Relaxed structures: F-43m HfPdSn(110) on P-4m2 InGaP2(112) [zincblende (110)]

3 cells of HfPdSn(110) on 2 of InGaP2(112), with [1-1-2] along [11-1]; the film is strained by +4.0% and +3.3% in the plane and −2.8% along its normal. The learned potential PET-MAD placed the film on the substrate, for up to three pairs of terminations. DFT then relaxed up to 6 Å on each side of the interface, with the rest of the substrate held and the rest of the film rigid, and the same atoms of each slab alone.

The interface (22 Ga, 30 Hf, 22 In, 44 P, 30 Pd and 30 Sn atoms), relaxed in r2SCAN+rVV10:
178
Lattice="0 8.0219 0 -11.2703 0 0 0 0 56" pbc="T T F"
P -7.092 1.657 6.993
P -1.456 1.657 6.993
P -7.317 5.893 7.149
P -1.682 5.893 7.149
In -6.013 3.819 7.657
In -0.378 3.819 7.657
Ga -6.036 7.747 7.722
Ga -0.401 7.747 7.722
In -8.452 1.778 9.17
In -2.817 1.778 9.17
Ga -8.462 5.791 9.246
Ga -2.827 5.791 9.246
P -9.868 7.706 9.213
P -4.233 7.706 9.213
P -9.857 3.874 9.39
P -4.222 3.874 9.39
P -7.05 5.732 11.193
P -1.415 5.732 11.193
P -7.087 1.892 11.343
P -1.452 1.892 11.343
Ga -5.654 3.798 11.314
Ga -0.019 3.798 11.314
In -5.652 7.838 11.318
In -0.017 7.838 11.318
P -9.861 3.742 13.208
P -4.226 3.742 13.208
Ga -8.453 1.822 13.293
Ga -2.818 1.822 13.293
In -8.453 5.833 13.293
In -2.818 5.833 13.293
P -9.861 7.925 13.378
P -4.226 7.925 13.378
P -7.044 1.762 15.214
P -1.409 1.762 15.214
In -5.635 3.854 15.298
In 0 3.854 15.298
Ga -5.635 7.865 15.298
Ga 0 7.865 15.298
P -7.044 5.945 15.383
P -1.409 5.945 15.383
P -9.861 7.805 17.219
P -4.226 7.805 17.219
In -8.453 1.875 17.304
In -2.818 1.875 17.304
Ga -8.453 5.886 17.304
Ga -2.818 5.886 17.304
P -9.861 3.966 17.389
P -4.226 3.966 17.389
P -7.044 5.826 19.224
P -1.409 5.826 19.224
Ga -5.635 3.906 19.309
Ga 0 3.906 19.309
In -5.635 7.917 19.309
In 0 7.917 19.309
P -7.044 1.987 19.394
P -1.409 1.987 19.394
P -9.861 3.846 21.229
P -4.226 3.846 21.229
Ga -8.453 1.927 21.314
Ga -2.818 1.927 21.314
In -8.453 5.938 21.314
In -2.818 5.938 21.314
P -9.861 0.007 21.399
P -4.226 0.007 21.399
P -7.003 1.868 23.198
P -1.529 1.843 23.325
In -0.038 3.874 23.297
In -5.601 3.966 23.34
Ga -5.662 7.931 23.275
Ga -0.058 8.01 23.273
P -1.373 6.031 23.397
P -7.092 6.023 23.469
P -4.181 7.944 25.101
P -9.853 7.961 25.174
In -8.404 2.01 25.263
Ga -2.803 6.027 25.298
P -9.952 3.988 25.447
P -4.208 4.135 25.445
Ga -8.608 5.941 25.352
In -2.706 2.068 25.737
Ga -0.581 3.561 26.907
In -5.588 7.93 27.14
In -0.036 0.285 27.156
P -1.331 6.049 27.24
P -6.978 2.201 27.378
Ga -5.572 4.192 27.375
P -7.527 5.721 27.485
P -3.266 1.153 28.309
Pd -0.765 4.582 29.248
Hf -9.144 4.557 29.286
Sn -11.046 2.014 29.398
Hf -5.406 2.002 29.435
Sn -3.742 4.711 29.439
Hf -1.939 7.311 29.387
Pd -8.302 2.006 29.456
Pd -4.63 7.345 29.613
Sn -7.357 7.433 29.618
Hf -1.817 3.282 31.469
Pd -8.402 5.901 31.549
Sn -11.175 5.963 31.457
Hf -9.35 0.598 31.576
Pd -0.835 0.625 31.561
Sn -7.391 3.311 31.608
Sn -3.636 0.691 31.707
Pd -4.599 3.31 31.658
Hf -5.561 5.907 31.656
Pd -8.402 1.938 33.748
Sn -11.19 1.997 33.733
Hf -9.339 4.592 33.733
Pd -0.851 4.624 33.688
Sn -7.436 7.325 33.732
Hf -1.792 7.274 33.718
Hf -5.585 1.926 33.769
Sn -3.62 4.67 33.775
Pd -4.629 7.282 33.791
Hf -9.336 0.586 35.905
Sn -3.662 0.641 35.905
Pd -0.867 0.606 35.906
Sn -7.419 3.316 35.905
Pd -4.624 3.28 35.906
Hf -1.823 3.26 35.905
Hf -5.58 5.934 35.905
Sn -11.176 5.989 35.905
Pd -8.38 5.954 35.906
Pd -8.38 1.943 38.072
Hf -5.58 1.923 38.072
Sn -11.176 1.978 38.071
Hf -9.336 4.597 38.072
Pd -0.867 4.617 38.072
Sn -3.662 4.652 38.071
Sn -7.419 7.326 38.071
Pd -4.624 7.291 38.072
Hf -1.823 7.271 38.072
Hf -9.336 0.586 40.238
Sn -3.662 0.641 40.237
Pd -0.867 0.606 40.239
Sn -7.419 3.316 40.237
Pd -4.624 3.28 40.239
Hf -1.823 3.26 40.238
Hf -5.58 5.934 40.238
Sn -11.176 5.989 40.237
Pd -8.38 5.954 40.239
Pd -8.38 1.943 42.405
Hf -5.58 1.923 42.405
Sn -11.176 1.978 42.404
Hf -9.336 4.597 42.405
Pd -0.867 4.617 42.405
Sn -3.662 4.652 42.404
Sn -7.419 7.326 42.404
Pd -4.624 7.291 42.405
Hf -1.823 7.271 42.405
Hf -9.336 0.586 44.571
Sn -3.662 0.641 44.571
Pd -0.867 0.606 44.572
Sn -7.419 3.316 44.571
Pd -4.624 3.28 44.572
Hf -1.823 3.26 44.571
Hf -5.58 5.934 44.571
Sn -11.176 5.989 44.571
Pd -8.38 5.954 44.572
Pd -8.385 1.941 46.717
Sn -11.17 1.993 46.736
Pd -0.872 4.615 46.717
Sn -3.656 4.667 46.736
Sn -7.413 7.34 46.736
Pd -4.629 7.289 46.717
Hf -5.576 1.923 46.78
Hf -9.333 4.596 46.78
Hf -1.819 7.27 46.78
Hf -9.377 0.521 48.762
Pd -0.874 0.599 48.806
Hf -1.863 3.195 48.762
Pd -4.631 3.273 48.806
Pd -8.387 5.947 48.806
Hf -5.62 5.869 48.762
Sn -3.675 0.623 49.013
Sn -7.432 3.297 49.013
Sn -11.188 5.971 49.013

The strained slab of F-43m HfPdSn(110) alone (30 Hf, 30 Pd and 30 Sn atoms), relaxed in r2SCAN+rVV10:
90
Lattice="0 8.0219 0 -11.2703 0 0 0 0 33.6" pbc="T T F"
Sn -11.231 1.928 6.957
Sn -3.717 4.602 6.957
Sn -7.474 7.276 6.957
Hf -5.639 1.86 7.192
Pd -8.379 1.975 7.178
Hf -9.396 4.534 7.191
Pd -0.866 4.649 7.178
Hf -1.883 7.207 7.191
Pd -4.622 7.323 7.178
Hf -9.352 0.577 9.176
Pd -0.917 0.556 9.236
Pd -4.674 3.23 9.236
Hf -1.838 3.251 9.176
Pd -8.431 5.904 9.236
Hf -5.595 5.925 9.176
Sn -3.673 0.65 9.253
Sn -7.43 3.324 9.253
Sn -11.187 5.998 9.253
Pd -8.409 1.928 11.385
Hf -5.612 1.893 11.392
Sn -11.202 1.969 11.374
Hf -9.369 4.567 11.392
Sn -3.688 4.643 11.374
Pd -0.896 4.602 11.385
Hf -1.855 7.241 11.392
Sn -7.445 7.317 11.374
Pd -4.652 7.276 11.385
Hf -9.362 0.574 13.543
Sn -3.688 0.629 13.542
Pd -0.892 0.594 13.543
Hf -1.849 3.248 13.543
Sn -7.444 3.303 13.542
Pd -4.649 3.268 13.543
Pd -8.406 5.942 13.543
Hf -5.605 5.922 13.543
Sn -11.201 5.977 13.542
Pd -8.406 1.931 15.71
Hf -5.605 1.911 15.709
Sn -11.201 1.966 15.709
Hf -9.362 4.585 15.709
Sn -3.688 4.64 15.709
Pd -0.892 4.605 15.71
Sn -7.444 7.314 15.709
Pd -4.649 7.279 15.71
Hf -1.849 7.259 15.709
Hf -9.362 0.574 17.876
Sn -3.688 0.629 17.875
Pd -0.892 0.594 17.876
Hf -1.849 3.248 17.876
Sn -7.444 3.303 17.875
Pd -4.649 3.268 17.876
Pd -8.406 5.942 17.876
Hf -5.605 5.922 17.876
Sn -11.201 5.977 17.875
Pd -8.406 1.931 20.043
Hf -5.605 1.911 20.042
Sn -11.201 1.966 20.041
Hf -9.362 4.585 20.042
Sn -3.688 4.64 20.041
Pd -0.892 4.605 20.043
Sn -7.444 7.314 20.041
Pd -4.649 7.279 20.043
Hf -1.849 7.259 20.042
Hf -9.362 0.574 22.209
Sn -3.688 0.629 22.208
Pd -0.892 0.594 22.209
Hf -1.849 3.248 22.209
Sn -7.444 3.303 22.208
Pd -4.649 3.268 22.209
Pd -8.406 5.942 22.209
Hf -5.605 5.922 22.209
Sn -11.201 5.977 22.208
Pd -8.411 1.929 24.354
Hf -5.602 1.91 24.417
Sn -11.195 1.98 24.373
Hf -9.358 4.584 24.417
Pd -0.897 4.603 24.354
Sn -3.682 4.654 24.373
Sn -7.438 7.328 24.373
Pd -4.654 7.277 24.354
Hf -1.845 7.258 24.417
Hf -9.402 0.509 26.4
Pd -0.899 0.587 26.444
Hf -1.889 3.183 26.4
Pd -4.656 3.261 26.444
Pd -8.413 5.935 26.444
Hf -5.646 5.857 26.4
Sn -3.7 0.611 26.65
Sn -7.457 3.285 26.65
Sn -11.214 5.959 26.65
